Relaxed crystal structures

Ba2Cu5Si4 (C2/m), relaxed in r2SCAN:
{"group": "C2/m", "cell": {"a": 9.826, "b": 6.744, "c": 7.791, "beta": 123.18}, "sites": [["Ba", "4i", 0.4344, 0, 0.169], ["Cu", "2a", 0, 0, 0], ["Cu", "8j", 0.1567, 0.1927, 0.5631], ["Si", "4i", 0.0643, 0, 0.7344], ["Si", "4i", 0.2105, 0, 0.3443]]}

LaCu5Si3 (Cmcm), relaxed in PBEsol:
{"group": "Cmcm", "cell": {"a": 3.814, "b": 11.963, "c": 11.719}, "sites": [["La", "4c", 0, 0.1674, 0.25], ["Cu", "4a", 0, 0, 0], ["Cu", "8f", 0, 0.1935, 0.5614], ["Cu", "8f", 0, 0.446, 0.1481], ["Si", "4c", 0, 0.8825, 0.25], ["Si", "8f", 0, 0.3846, 0.5445]]}

Ba2Cu5Si4 (C2/m), relaxed in r2SCAN:
{"group": "C2/m", "cell": {"a": 17.769, "b": 4.091, "c": 6.487, "beta": 113.24}, "sites": [["Ba", "4i", 0.3605, 0, 0.5113], ["Cu", "2a", 0, 0, 0], ["Cu", "4i", 0.4327, 0, 0.0985], ["Cu", "4i", 0.8435, 0, 0.0201], ["Si", "4i", 0.9729, 0, 0.3105], ["Si", "4i", 0.7249, 0, 0.1027]]}
